Relaxed crystal structures

YAl2N3 (Cmc21), relaxed in r2SCANh:
{"group": "Cmc2_1", "cell": {"a": 10.115, "b": 5.727, "c": 5.114}, "sites": [["Y", "4a", 0, 0.1937, 0], ["Al", "8b", 0.1757, 0.3349, 0.4731], ["N", "4a", 0, 0.2118, 0.5271], ["N", "8b", 0.1943, 0.3622, 0.1084]]}

TlY5Al12N18 (Cm), relaxed in r2SCANh:
{"group": "Cm", "cell": {"a": 11.756, "b": 10.069, "c": 7.688, "beta": 102.81}, "sites": [["Tl", "2a", 0.0688, 0, 0.1154], ["Y", "2a", 0.4001, 0, 0.7967], ["Y", "2a", 0.7272, 0, 0.4624], ["Y", "2a", 0.7757, 0, 0.0434], ["Y", "2a", 0.1031, 0, 0.7083], ["Y", "2a", 0.4349, 0, 0.3711], ["Al", "4b", 0.9518, 0.1716, 0.3816], ["Al", "4b", 0.2891, 0.1768, 0.0478], ["Al", "4b", 0.6217, 0.175, 0.7154], ["Al", "4b", 0.5641, 0.1771, 0.0988], ["Al", "4b", 0.8973, 0.1773, 0.7642], ["Al", "4b", 0.2307, 0.1721, 0.4335], ["N", "2a", 0.886, 0, 0.3307], ["N", "2a", 0.2352, 0, 0.9813], ["N", "2a", 0.5616, 0, 0.6502], ["N", "2a", 0.9177, 0, 0.8614], ["N", "2a", 0.2559, 0, 0.5397], ["N", "2a", 0.5836, 0, 0.2016], ["N", "4b", 0.0829, 0.1885, 0.2748], ["N", "4b", 0.4183, 0.1957, 0.9436], ["N", "4b", 0.7502, 0.1957, 0.6092], ["N", "4b", 0.678, 0.1926, 0.9628], ["N", "4b", 0.0109, 0.1951, 0.6279], ["N", "4b", 0.343, 0.1948, 0.2946]]}

Y8Al15TcN24 (P1), relaxed in r2SCANh:
{"group": "P1", "cell": {"a": 7.68, "b": 10.199, "c": 7.667, "alpha": 89.91, "beta": 97.43, "gamma": 90.11}, "sites": [["Tc", "1a", 0.1134, 0.1662, 0.4401], ["Y", "1a", 0.922, 0.0037, 0.1192], ["Y", "1a", 0.4021, -0.003, 0.5918], ["Y", "1a", 0.6527, 0.5018, 0.3459], ["Y", "1a", 0.1559, 0.5012, 0.8476], ["Y", "1a", 0.3603, -0.0027, 0.1502], ["Y", "1a", 0.8443, -0.0036, 0.6657], ["Y", "1a", 0.0906, 0.5004, 0.4021], ["Y", "1a", 0.6016, 0.502, 0.9068], ["Al", "1a", 0.0702, 0.8161, 0.4048], ["Al", "1a", 0.5669, 0.1747, 0.9012], ["Al", "1a", 0.5697, 0.8242, 0.9048], ["Al", "1a", 0.8131, 0.3273, 0.6553], ["Al", "1a", 0.8191, 0.6758, 0.6548], ["Al", "1a", 0.3221, 0.3271, 0.1488], ["Al", "1a", 0.3194, 0.6745, 0.1549], ["Al", "1a", 0.6607, 0.1766, 0.3213], ["Al", "1a", 0.6573, 0.8234, 0.3203], ["Al", "1a", 0.1534, 0.1732, 0.8241], ["Al", "1a", 0.1558, 0.8242, 0.8202], ["Al", "1a", 0.41, 0.3296, 0.5712], ["Al", "1a", 0.4051, 0.674, 0.5711], ["Al", "1a", 0.9063, 0.3235, 0.072], ["Al", "1a", 0.9051, 0.6769, 0.068], ["N", "1a", 0.1663, 0.984, 0.354], ["N", "1a", 0.6515, 0.0004, 0.8724], ["N", "1a", 0.9054, 0.5003, 0.6215], ["N", "1a", 0.409, 0.5008, 0.1167], ["N", "1a", 0.1219, -0.0007, 0.9089], ["N", "1a", 0.625, 0, 0.4055], ["N", "1a", 0.8676, 0.5005, 0.1546], ["N", "1a", 0.3732, 0.5001, 0.6626], ["N", "1a", 0.8815, 0.1968, 0.2438], ["N", "1a", 0.8726, 0.8019, 0.2364], ["N", "1a", 0.3621, 0.1942, 0.7223], ["N", "1a", 0.3715, 0.8037, 0.7345], ["N", "1a", 0.6215, 0.3082, 0.482], ["N", "1a", 0.6216, 0.694, 0.485], ["N", "1a", 0.1226, 0.3068, 0.9829], ["N", "1a", 0.1228, 0.6937, 0.9844], ["N", "1a", 0.4869, 0.1972, 0.1209], ["N", "1a", 0.4865, 0.8021, 0.1231], ["N", "1a", 0.9746, 0.1946, 0.6317], ["N", "1a", 0.9845, 0.8058, 0.6224], ["N", "1a", 0.2409, 0.3176, 0.3698], ["N", "1a", 0.2342, 0.6875, 0.373], ["N", "1a", 0.7315, 0.3054, 0.8731], ["N", "1a", 0.7352, 0.6963, 0.8712]]}

Y7Al16NbN24 (Pm), relaxed in r2SCANh:
{"group": "Pm", "cell": {"a": 7.657, "b": 10.083, "c": 7.657, "beta": 96.71}, "sites": [["Y", "1a", 0, 0, 0], ["Y", "1a", 0.0555, 0, 0.442], ["Y", "1a", 0.4977, 0, 0.4995], ["Y", "1a", 0.5531, 0, 0.9425], ["Y", "1b", 0.2421, 0.5, 0.7462], ["Y", "1b", 0.3058, 0.5, 0.1888], ["Y", "1b", 0.7513, 0.5, 0.2661], ["Al", "2c", 0.0559, 0.323, 0.4133], ["Al", "2c", 0.2208, 0.1762, 0.7504], ["Al", "2c", 0.3075, 0.1774, 0.1647], ["Al", "2c", 0.4751, 0.327, 0.5049], ["Al", "2c", 0.5565, 0.3294, 0.9134], ["Al", "2c", 0.7203, 0.1755, 0.2488], ["Al", "2c", 0.8056, 0.1777, 0.6624], ["Al", "2c", 0.9701, 0.3263, 0.9992], ["Nb", "1b", 0.8284, 0.5, 0.7017], ["N", "1a", 0.2727, 0, 0.2516], ["N", "1a", 0.3078, 0, 0.7155], ["N", "1a", 0.7711, 0, 0.7553], ["N", "1a", 0.8093, 0, 0.2147], ["N", "1b", 0.0115, 0.5, 0.5038], ["N", "1b", 0.0578, 0.5, 0.9649], ["N", "1b", 0.5228, 0.5, 0.0094], ["N", "1b", 0.5666, 0.5, 0.4784], ["N", "2c", 0.0247, 0.1941, 0.5802], ["N", "2c", 0.1358, 0.1956, 0.9688], ["N", "2c", 0.2766, 0.3079, 0.3326], ["N", "2c", 0.3858, 0.3062, 0.7199], ["N", "2c", 0.5261, 0.1958, 0.0776], ["N", "2c", 0.6359, 0.1936, 0.4673], ["N", "2c", 0.7763, 0.3166, 0.8223], ["N", "2c", 0.8867, 0.305, 0.2171]]}

Y7Al16SbN24 (Pm), relaxed in r2SCANh:
{"group": "Pm", "cell": {"a": 7.668, "b": 10.09, "c": 7.744, "beta": 96.3}, "sites": [["Y", "1a", 0, 0, 0], ["Y", "1a", 0.0531, 0, 0.4388], ["Y", "1a", 0.4965, 0, 0.4956], ["Y", "1a", 0.5557, 0, 0.9391], ["Y", "1b", 0.3017, 0.5, 0.1968], ["Y", "1b", 0.7665, 0.5, 0.2465], ["Y", "1b", 0.8354, 0.5, 0.6856], ["Al", "2c", 0.0561, 0.3229, 0.4069], ["Al", "2c", 0.2209, 0.1772, 0.7463], ["Al", "2c", 0.3074, 0.1761, 0.1619], ["Al", "2c", 0.4772, 0.3275, 0.4959], ["Al", "2c", 0.5634, 0.3221, 0.9106], ["Al", "2c", 0.7192, 0.1732, 0.2482], ["Al", "2c", 0.8078, 0.1756, 0.6624], ["Al", "2c", 0.9723, 0.3218, 0.0014], ["Sb", "1b", 0.2772, 0.5, 0.7733], ["N", "1a", 0.2706, 0, 0.2498], ["N", "1a", 0.3115, 0, 0.7123], ["N", "1a", 0.7747, 0, 0.7538], ["N", "1a", 0.8076, 0, 0.2135], ["N", "1b", 0.001, 0.5, 0.4589], ["N", "1b", 0.0503, 0.5, 0.9981], ["N", "1b", 0.5018, 0.5, 0.9828], ["N", "1b", 0.5706, 0.5, 0.4607], ["N", "2c", 0.0271, 0.1961, 0.5785], ["N", "2c", 0.1409, 0.1944, 0.9652], ["N", "2c", 0.2793, 0.3039, 0.3312], ["N", "2c", 0.3941, 0.3077, 0.7167], ["N", "2c", 0.5265, 0.1951, 0.0772], ["N", "2c", 0.6385, 0.1925, 0.468], ["N", "2c", 0.7806, 0.3084, 0.8267], ["N", "2c", 0.888, 0.2956, 0.2141]]}

Y11Al23Ge2N36 (P1), relaxed in r2SCANh:
{"group": "P1", "cell": {"a": 11.771, "b": 10.062, "c": 7.682, "alpha": 89.98, "beta": 102.18, "gamma": 89.97}, "sites": [["Ge", "1a", 0.0436, -0.0001, 0.1644], ["Ge", "1a", 0.3953, 0.3245, 0.7626], ["Y", "1a", 0.3926, -0.005, 0.8029], ["Y", "1a", 0.7339, -0.0005, 0.4802], ["Y", "1a", 0.7748, 0.0001, 0.0292], ["Y", "1a", 0.0827, -0.0003, 0.7782], ["Y", "1a", 0.4353, -0.0014, 0.3733], ["Y", "1a", 0.5578, 0.5024, 0.114], ["Y", "1a", 0.9024, 0.5012, 0.7996], ["Y", "1a", 0.2309, 0.5017, 0.4617], ["Y", "1a", 0.2607, 0.5009, 0.0386], ["Y", "1a", 0.6118, 0.5001, 0.6952], ["Y", "1a", 0.9371, 0.5, 0.3756], ["Al", "1a", 0.9554, 0.1726, 0.3899], ["Al", "1a", 0.9556, 0.8278, 0.3904], ["Al", "1a", 0.2899, 0.1735, 0.0518], ["Al", "1a", 0.2921, 0.8237, 0.0524], ["Al", "1a", 0.6191, 0.1748, 0.7142], ["Al", "1a", 0.6186, 0.8218, 0.7143], ["Al", "1a", 0.567, 0.1755, 0.102], ["Al", "1a", 0.5658, 0.8245, 0.1013], ["Al", "1a", 0.8844, 0.1817, 0.755], ["Al", "1a", 0.8848, 0.8193, 0.7558], ["Al", "1a", 0.2332, 0.1657, 0.4371], ["Al", "1a", 0.2328, 0.8318, 0.4383], ["Al", "1a", 0.4527, 0.3267, 0.374], ["Al", "1a", 0.4544, 0.6733, 0.3788], ["Al", "1a", 0.7874, 0.3248, 0.0473], ["Al", "1a", 0.7876, 0.6765, 0.0484], ["Al", "1a", 0.1197, 0.3216, 0.7176], ["Al", "1a", 0.1213, 0.679, 0.716], ["Al", "1a", 0.0624, 0.3139, 0.101], ["Al", "1a", 0.0622, 0.6874, 0.1009], ["Al", "1a", 0.3952, 0.6732, 0.7613], ["Al", "1a", 0.7305, 0.329, 0.424], ["Al", "1a", 0.7309, 0.6716, 0.4253], ["N", "1a", 0.8979, 0.0003, 0.3142], ["N", "1a", 0.2551, -0.001, 0.9836], ["N", "1a", 0.5653, -0.0009, 0.6493], ["N", "1a", 0.8752, 0.0006, 0.7961], ["N", "1a", 0.2675, -0.0006, 0.5397], ["N", "1a", 0.5854, 0.0007, 0.202], ["N", "1a", 0.3911, 0.4999, 0.3112], ["N", "1a", 0.7274, 0.5007, 0.9799], ["N", "1a", 0.0649, 0.4996, 0.6554], ["N", "1a", 0.4095, 0.4961, 0.8593], ["N", "1a", 0.7613, 0.5, 0.5323], ["N", "1a", 0.0872, 0.5005, 0.2018], ["N", "1a", 0.086, 0.1784, 0.2823], ["N", "1a", 0.0854, 0.8234, 0.2812], ["N", "1a", 0.4206, 0.2022, 0.9433], ["N", "1a", 0.4217, 0.7931, 0.9468], ["N", "1a", 0.7419, 0.2079, 0.6024], ["N", "1a", 0.7433, 0.7927, 0.6034], ["N", "1a", 0.6768, 0.1954, 0.9595], ["N", "1a", 0.6777, 0.8062, 0.9609], ["N", "1a", 0.0086, 0.1938, 0.6336], ["N", "1a", 0.0086, 0.8065, 0.6343], ["N", "1a", 0.344, 0.1961, 0.2958], ["N", "1a", 0.3439, 0.8023, 0.2973], ["N", "1a", 0.5842, 0.3128, 0.2717], ["N", "1a", 0.5853, 0.6888, 0.2735], ["N", "1a", 0.9172, 0.3034, 0.9439], ["N", "1a", 0.9171, 0.698, 0.9449], ["N", "1a", 0.2506, 0.3028, 0.6107], ["N", "1a", 0.2494, 0.6952, 0.608], ["N", "1a", 0.1755, 0.3, 0.9629], ["N", "1a", 0.1748, 0.7001, 0.9627], ["N", "1a", 0.5068, 0.3074, 0.6253], ["N", "1a", 0.5094, 0.6884, 0.6267], ["N", "1a", 0.8471, 0.3048, 0.2929], ["N", "1a", 0.8477, 0.6953, 0.294]]}

PbY5Al12N18 (Pm), no spin, relaxed in r2SCANh:
{"group": "Pm", "cell": {"a": 7.7, "b": 10.086, "c": 11.795, "beta": 102.83}, "sites": [["Pb", "1a", 0, 0, 0], ["Pb", "1b", 0.0102, 0.5, 0.4971], ["Y", "1a", 0.0812, 0, 0.2908], ["Y", "1a", 0.3248, 0, 0.6693], ["Y", "1a", 0.4133, 0, 0.9642], ["Y", "1a", 0.6468, 0, 0.3285], ["Y", "1a", 0.7491, 0, 0.6278], ["Y", "1b", 0.0806, 0.5, 0.7957], ["Y", "1b", 0.3289, 0.5, 0.1575], ["Y", "1b", 0.4206, 0.5, 0.4562], ["Y", "1b", 0.6639, 0.5, 0.8411], ["Y", "1b", 0.7566, 0.5, 0.1268], ["Al", "2c", 0.0231, 0.1754, 0.4991], ["Al", "2c", 0.023, 0.3227, 0.0003], ["Al", "2c", 0.0741, 0.3222, 0.2755], ["Al", "2c", 0.077, 0.1752, 0.7734], ["Al", "2c", 0.356, 0.3233, 0.6642], ["Al", "2c", 0.3614, 0.1781, 0.1732], ["Al", "2c", 0.4072, 0.3232, 0.9415], ["Al", "2c", 0.408, 0.1756, 0.4441], ["Al", "2c", 0.6868, 0.1755, 0.8332], ["Al", "2c", 0.6907, 0.3301, 0.3329], ["Al", "2c", 0.7374, 0.1763, 0.1101], ["Al", "2c", 0.7416, 0.3293, 0.6153], ["N", "1a", 0.1551, 0, 0.8182], ["N", "1a", 0.2921, 0, 0.1738], ["N", "1a", 0.4717, 0, 0.5019], ["N", "1a", 0.5862, 0, 0.8117], ["N", "1a", 0.7936, 0, 0.1713], ["N", "1a", 0.9147, 0, 0.4767], ["N", "1b", 0.1336, 0.5, 0.336], ["N", "1b", 0.2507, 0.5, 0.6417], ["N", "1b", 0.4743, 0.5, 0.0006], ["N", "1b", 0.5829, 0.5, 0.3064], ["N", "1b", 0.7973, 0.5, 0.6805], ["N", "1b", 0.9317, 0.5, 0.9802], ["N", "2c", 0.1601, 0.194, 0.3871], ["N", "2c", 0.16, 0.3044, 0.8868], ["N", "2c", 0.1774, 0.1977, 0.6426], ["N", "2c", 0.1795, 0.3056, 0.1479], ["N", "2c", 0.4901, 0.1967, 0.0557], ["N", "2c", 0.4961, 0.3082, 0.5534], ["N", "2c", 0.5081, 0.3073, 0.8102], ["N", "2c", 0.5178, 0.2023, 0.3191], ["N", "2c", 0.8282, 0.1939, 0.7205], ["N", "2c", 0.8283, 0.3064, 0.2225], ["N", "2c", 0.8319, 0.2067, 0.9796], ["N", "2c", 0.8513, 0.3178, 0.4826]]}

Y11Al23Ge2N36 (P1), relaxed in r2SCANh:
{"group": "P1", "cell": {"a": 7.694, "b": 15.315, "c": 7.707, "alpha": 81.86, "beta": 97.33, "gamma": 98.1}, "sites": [["Ge", "1a", 0.2431, 0.0002, 0.7346], ["Ge", "1a", 0.3326, 0.447, 0.6354], ["Y", "1a", 0.2881, -0.0001, 0.1473], ["Y", "1a", 0.7705, -0.0002, 0.2479], ["Y", "1a", 0.8441, -0.0001, 0.7135], ["Y", "1a", 0.0825, 0.3293, 0.9172], ["Y", "1a", 0.9178, 0.6709, 0.0829], ["Y", "1a", 0.1294, 0.3268, 0.3534], ["Y", "1a", 0.9701, 0.6734, 0.5211], ["Y", "1a", 0.5776, 0.3338, 0.4149], ["Y", "1a", 0.4123, 0.6671, 0.5829], ["Y", "1a", 0.6478, 0.3313, 0.8595], ["Y", "1a", 0.4785, 0.6687, 0.0227], ["Al", "1a", 0.1012, 0.1158, 0.3884], ["Al", "1a", 0.0433, 0.8843, 0.4466], ["Al", "1a", 0.5088, 0.1085, 0.4706], ["Al", "1a", 0.4544, 0.8926, 0.5248], ["Al", "1a", 0.5857, 0.111, 0.8851], ["Al", "1a", 0.5304, 0.8895, 0.9406], ["Al", "1a", 0.9886, 0.12, 0.9863], ["Al", "1a", 0.9292, 0.8798, 0.0463], ["Al", "1a", 0.2705, 0.2063, 0.7042], ["Al", "1a", 0.1704, 0.7929, 0.8068], ["Al", "1a", 0.3633, 0.2134, 0.1119], ["Al", "1a", 0.2574, 0.7866, 0.219], ["Al", "1a", 0.7684, 0.2177, 0.1981], ["Al", "1a", 0.6594, 0.7822, 0.3075], ["Al", "1a", 0.8605, 0.2164, 0.6092], ["Al", "1a", 0.7525, 0.7843, 0.7169], ["Al", "1a", 0.1091, 0.5542, 0.858], ["Al", "1a", 0.4199, 0.4494, 0.0506], ["Al", "1a", 0.1948, 0.5511, 0.2718], ["Al", "1a", 0.8332, 0.4517, 0.1327], ["Al", "1a", 0.6086, 0.5485, 0.3572], ["Al", "1a", 0.9195, 0.4512, 0.5503], ["Al", "1a", 0.6978, 0.5495, 0.7766], ["N", "1a", 0.0535, 0.0002, 0.5094], ["N", "1a", -0.0034, 0, 0.0323], ["N", "1a", 0.5491, 0.0004, 1.02], ["N", "1a", 0.6017, 0.0006, 0.483], ["N", "1a", 0.3501, 0.3327, 0.1687], ["N", "1a", 0.187, 0.6671, 0.3368], ["N", "1a", 0.3927, 0.3302, 0.6375], ["N", "1a", 0.2321, 0.6719, 0.7985], ["N", "1a", 0.861, 0.3353, 0.6687], ["N", "1a", 0.6907, 0.6652, 0.833], ["N", "1a", 0.8904, 0.3353, 0.1248], ["N", "1a", 0.7209, 0.6644, 0.2977], ["N", "1a", 0.3168, 0.1244, 0.2948], ["N", "1a", 0.2547, 0.876, 0.357], ["N", "1a", 0.4105, 0.1158, 0.6833], ["N", "1a", 0.3525, 0.8868, 0.7408], ["N", "1a", 0.8072, 0.1346, 0.7996], ["N", "1a", 0.74, 0.8658, 0.8671], ["N", "1a", 0.9279, 0.1411, 0.2006], ["N", "1a", 0.8574, 0.8588, 0.271], ["N", "1a", 0.0778, 0.2017, 0.5346], ["N", "1a", 0.9774, 0.7995, 0.6366], ["N", "1a", 0.1874, 0.1994, 0.9226], ["N", "1a", 0.089, 0.8007, 0.0223], ["N", "1a", 0.574, 0.2035, 0.0238], ["N", "1a", 0.4728, 0.7969, 0.1249], ["N", "1a", 0.683, 0.2077, 0.4184], ["N", "1a", 0.5787, 0.7938, 0.5222], ["N", "1a", 0.1432, 0.4615, 0.4618], ["N", "1a", 0.9113, 0.5402, 0.6901], ["N", "1a", 0.2531, 0.4637, 0.8458], ["N", "1a", 0.0218, 0.5389, 0.0787], ["N", "1a", 0.6382, 0.4623, 0.9612], ["N", "1a", 0.4073, 0.5363, 0.1928], ["N", "1a", 0.7556, 0.4626, 0.3486], ["N", "1a", 0.5207, 0.5319, 0.5821]]}

Y8Al16PN23 (Pm), relaxed in r2SCANh:
{"group": "Pm", "cell": {"a": 7.671, "b": 10.319, "c": 7.729, "beta": 95.85}, "sites": [["Y", "1a", 0, 0, 0], ["Y", "1a", 0.0078, 0, 0.4635], ["Y", "1a", 0.5101, 0, 0.5421], ["Y", "1a", 0.5446, 0, 0.9735], ["Y", "1b", 0.2995, 0.5, 0.1892], ["Y", "1b", 0.745, 0.5, 0.2502], ["Y", "1b", 0.7993, 0.5, 0.6936], ["Al", "2c", 0.0508, 0.3259, 0.4176], ["Al", "2c", 0.2166, 0.1774, 0.7526], ["Al", "2c", 0.3013, 0.2018, 0.1556], ["Al", "2c", 0.4676, 0.3261, 0.5007], ["Al", "2c", 0.5509, 0.3281, 0.912], ["Al", "2c", 0.712, 0.1795, 0.2539], ["Al", "2c", 0.8024, 0.1823, 0.6724], ["Al", "2c", 0.9625, 0.3274, 0.0024], ["Y", "1b", 0.2424, 0.5, 0.7485], ["P", "1a", 0.271, 0, 0.2676], ["N", "1a", 0.302, 0, 0.7433], ["N", "1a", 0.7708, 0, 0.7552], ["N", "1a", 0.7913, 0, 0.2132], ["N", "1b", 0.0145, 0.5, 0.506], ["N", "1b", 0.0521, 0.5, 0.9685], ["N", "1b", 0.5164, 0.5, 0.9988], ["N", "1b", 0.5602, 0.5, 0.4688], ["N", "2c", 0.0217, 0.1979, 0.5855], ["N", "2c", 0.1288, 0.2024, 0.968], ["N", "2c", 0.2717, 0.3173, 0.3325], ["N", "2c", 0.3817, 0.3068, 0.7186], ["N", "2c", 0.5233, 0.2052, 0.082], ["N", "2c", 0.6342, 0.1946, 0.4766], ["N", "2c", 0.7708, 0.3096, 0.8331], ["N", "2c", 0.8817, 0.3065, 0.2238]]}

Y6Al11GeN18 (P1), relaxed in r2SCANh:
{"group": "P1", "cell": {"a": 11.746, "b": 10.143, "c": 7.715, "alpha": 89.9, "beta": 102.92, "gamma": 89.67}, "sites": [["Ge", "1a", 0.929, 0.1542, 0.2731], ["Ge", "1a", 0.4548, 0.6758, 0.3808], ["Y", "1a", 0.0645, 0.9981, 0.1017], ["Y", "1a", 0.3855, 0.0014, 0.7937], ["Y", "1a", 0.7325, -0.0007, 0.4784], ["Y", "1a", 0.769, 1.0005, 0.038], ["Y", "1a", 0.076, 0.0095, 0.656], ["Y", "1a", 0.4358, 0.0031, 0.3742], ["Y", "1a", 0.5683, 0.4979, 0.1243], ["Y", "1a", 0.9029, 0.5014, 0.7888], ["Y", "1a", 0.2299, 0.5001, 0.4695], ["Y", "1a", 0.2708, 0.5022, 0.0399], ["Y", "1a", 0.6054, 0.4971, 0.7026], ["Y", "1a", 0.9394, 0.4893, 0.3741], ["Al", "1a", 0.9539, 0.8134, 0.384], ["Al", "1a", 0.2875, 0.1771, 0.0458], ["Al", "1a", 0.2863, 0.826, 0.0418], ["Al", "1a", 0.6176, 0.1745, 0.7172], ["Al", "1a", 0.6199, 0.8238, 0.7178], ["Al", "1a", 0.5633, 0.1737, 0.1022], ["Al", "1a", 0.5638, 0.827, 0.0998], ["Al", "1a", 0.8959, 0.1811, 0.7669], ["Al", "1a", 0.896, 0.8195, 0.7637], ["Al", "1a", 0.231, 0.1767, 0.4318], ["Al", "1a", 0.2282, 0.8264, 0.432], ["Al", "1a", 0.4558, 0.3246, 0.3827], ["Al", "1a", 0.7859, 0.3233, 0.0402], ["Al", "1a", 0.7879, 0.6713, 0.0458], ["Al", "1a", 0.1231, 0.3244, 0.7171], ["Al", "1a", 0.1237, 0.6763, 0.7164], ["Al", "1a", 0.0676, 0.3289, 0.0967], ["Al", "1a", 0.0642, 0.6749, 0.1024], ["Al", "1a", 0.3976, 0.3243, 0.7685], ["Al", "1a", 0.3966, 0.6757, 0.7688], ["Al", "1a", 0.7299, 0.3216, 0.4365], ["Al", "1a", 0.7329, 0.6718, 0.4355], ["N", "1a", 0.8971, 0.9885, 0.3745], ["N", "1a", 0.2287, 0.0017, 0.9753], ["N", "1a", 0.5591, -0.0014, 0.6545], ["N", "1a", 0.9129, -0.0033, 0.8471], ["N", "1a", 0.2528, 0.0009, 0.5235], ["N", "1a", 0.5868, -0.0009, 0.2054], ["N", "1a", 0.3967, 0.5039, 0.3221], ["N", "1a", 0.7249, 0.4979, 0.9798], ["N", "1a", 0.0696, 0.5015, 0.6502], ["N", "1a", 0.4205, 0.5007, 0.8678], ["N", "1a", 0.7533, 0.4971, 0.5325], ["N", "1a", 0.0905, 0.5006, 0.2057], ["N", "1a", 0.0878, 0.1944, 0.2701], ["N", "1a", 0.0826, 0.8085, 0.2732], ["N", "1a", 0.4181, 0.1942, 0.9437], ["N", "1a", 0.4179, 0.8055, 0.9434], ["N", "1a", 0.7465, 0.1976, 0.6159], ["N", "1a", 0.7474, 0.7976, 0.6126], ["N", "1a", 0.6746, 0.1929, 0.9624], ["N", "1a", 0.6746, 0.7996, 0.9628], ["N", "1a", 0.0083, 0.207, 0.6412], ["N", "1a", 0.0075, 0.7937, 0.6282], ["N", "1a", 0.3441, 0.1977, 0.2938], ["N", "1a", 0.3441, 0.8045, 0.2936], ["N", "1a", 0.5833, 0.3065, 0.2762], ["N", "1a", 0.583, 0.6937, 0.2782], ["N", "1a", 0.9192, 0.3143, 0.9444], ["N", "1a", 0.9179, 0.6917, 0.9451], ["N", "1a", 0.2526, 0.3036, 0.6109], ["N", "1a", 0.2527, 0.6975, 0.6099], ["N", "1a", 0.1816, 0.3124, 0.9647], ["N", "1a", 0.1773, 0.6943, 0.9642], ["N", "1a", 0.509, 0.3071, 0.6286], ["N", "1a", 0.5079, 0.6937, 0.6251], ["N", "1a", 0.8382, 0.3056, 0.2913], ["N", "1a", 0.843, 0.6851, 0.2933]]}

Y5Al12GeN18 (Pm), no spin, relaxed in r2SCANh:
{"group": "Pm", "cell": {"a": 7.651, "b": 9.998, "c": 11.698, "beta": 101.93}, "sites": [["Y", "1a", 0, 0, 0], ["Y", "1a", 0.0518, 0, 0.3081], ["Y", "1a", 0.2803, 0, 0.7018], ["Y", "1a", 0.6192, 0, 0.3478], ["Y", "1a", 0.7259, 0, 0.6452], ["Y", "1b", 0.0402, 0.5, 0.8073], ["Y", "1b", 0.2888, 0.5, 0.1703], ["Y", "1b", 0.3516, 0.5, 0.4641], ["Y", "1b", 0.625, 0.5, 0.8628], ["Y", "1b", 0.7126, 0.5, 0.1517], ["Al", "2c", 0.0205, 0.3327, 0.3096], ["Al", "2c", 0.2904, 0.324, 0.6976], ["Al", "2c", 0.3125, 0.1794, 0.2087], ["Al", "2c", 0.3462, 0.3119, 0.9745], ["Al", "2c", 0.3516, 0.172, 0.4796], ["Al", "2c", 0.6282, 0.1672, 0.8665], ["Al", "2c", 0.6331, 0.3345, 0.3726], ["Al", "2c", 0.6732, 0.3302, 0.6388], ["Al", "2c", 0.692, 0.1688, 0.1447], ["Al", "2c", 0.9659, 0.3226, 0.0364], ["Al", "2c", 0.9684, 0.1816, 0.5351], ["Al", "2c", 0.9978, 0.1808, 0.8007], ["Ge", "1a", 0.3775, 0, 0.9974], ["Ge", "1b", 0.9436, 0.5, 0.5323], ["N", "1a", 0.0382, 0, 0.7932], ["N", "1a", 0.2785, 0, 0.1595], ["N", "1a", 0.4569, 0, 0.4941], ["N", "1a", 0.5755, 0, 0.7956], ["N", "1a", 0.8012, 0, 0.1683], ["N", "1a", 0.9013, 0, 0.4704], ["N", "1b", 0.123, 0.5, 0.3097], ["N", "1b", 0.1899, 0.5, 0.6263], ["N", "1b", 0.4523, 0.5, 0.0009], ["N", "1b", 0.5571, 0.5, 0.3044], ["N", "1b", 0.7938, 0.5, 0.6473], ["N", "1b", 0.9104, 0.5, 0.9768], ["N", "2c", 0.1893, 0.3045, 0.829], ["N", "2c", 0.1933, 0.1995, 0.3349], ["N", "2c", 0.2119, 0.2965, 0.0891], ["N", "2c", 0.2128, 0.1891, 0.5931], ["N", "2c", 0.5168, 0.3124, 0.4973], ["N", "2c", 0.5207, 0.1715, 0.001], ["N", "2c", 0.5393, 0.3151, 0.7589], ["N", "2c", 0.56, 0.2017, 0.2624], ["N", "2c", 0.8504, 0.2072, 0.6568], ["N", "2c", 0.8598, 0.3057, 0.1667], ["N", "2c", 0.8725, 0.1974, 0.9234], ["N", "2c", 0.8912, 0.3404, 0.4376]]}

LaY8Al15N24 (P1), no spin, relaxed in r2SCANh:
{"group": "P1", "cell": {"a": 7.768, "b": 10.198, "c": 7.764, "alpha": 90.48, "beta": 96.49, "gamma": 89.44}, "sites": [["La", "1a", 0.068, 0.1945, 0.4158], ["Y", "1a", 0.889, -0.0035, 0.0857], ["Y", "1a", 0.408, 0.0028, 0.6017], ["Y", "1a", 0.6418, 0.4948, 0.3444], ["Y", "1a", 0.1581, 0.4946, 0.8487], ["Y", "1a", 0.3455, -0.0118, 0.1517], ["Y", "1a", 0.836, -0.0129, 0.6605], ["Y", "1a", 0.0864, 0.5244, 0.405], ["Y", "1a", 0.596, 0.5221, 0.9068], ["Al", "1a", 0.0804, 0.8246, 0.4026], ["Al", "1a", 0.5505, 0.184, 0.9113], ["Al", "1a", 0.569, 0.8293, 0.9014], ["Al", "1a", 0.8006, 0.3247, 0.6699], ["Al", "1a", 0.8256, 0.6729, 0.6529], ["Al", "1a", 0.314, 0.3355, 0.1552], ["Al", "1a", 0.3243, 0.6729, 0.1496], ["Al", "1a", 0.6345, 0.1718, 0.3156], ["Al", "1a", 0.6608, 0.8203, 0.3185], ["Al", "1a", 0.1416, 0.1717, 0.8411], ["Al", "1a", 0.1579, 0.8202, 0.8173], ["Al", "1a", 0.4111, 0.341, 0.5818], ["Al", "1a", 0.4111, 0.6791, 0.5691], ["Al", "1a", 0.8812, 0.3307, 0.0616], ["Al", "1a", 0.9093, 0.6801, 0.0669], ["N", "1a", 0.1826, 0.9865, 0.3728], ["N", "1a", 0.6418, 0.0074, 0.8687], ["N", "1a", 0.9071, 0.4934, 0.6289], ["N", "1a", 0.4096, 0.5008, 0.1061], ["N", "1a", 0.1198, -0.0079, 0.9168], ["N", "1a", 0.6218, -0.0039, 0.4088], ["N", "1a", 0.8606, 0.5071, 0.1595], ["N", "1a", 0.3794, 0.5129, 0.6748], ["N", "1a", 0.8316, 0.1908, 0.2018], ["N", "1a", 0.8823, 0.8074, 0.238], ["N", "1a", 0.3494, 0.2032, 0.7317], ["N", "1a", 0.3774, 0.8095, 0.7341], ["N", "1a", 0.6215, 0.3023, 0.4888], ["N", "1a", 0.6308, 0.6917, 0.4847], ["N", "1a", 0.1094, 0.3077, 1.002], ["N", "1a", 0.1285, 0.6908, 0.9837], ["N", "1a", 0.4576, 0.1907, 0.1278], ["N", "1a", 0.4963, 0.7975, 0.1201], ["N", "1a", 0.9508, 0.1827, 0.675], ["N", "1a", 0.996, 0.797, 0.6183], ["N", "1a", 0.2605, 0.3573, 0.3793], ["N", "1a", 0.2488, 0.6956, 0.3697], ["N", "1a", 0.702, 0.3214, 0.8771], ["N", "1a", 0.7492, 0.7121, 0.8695]]}
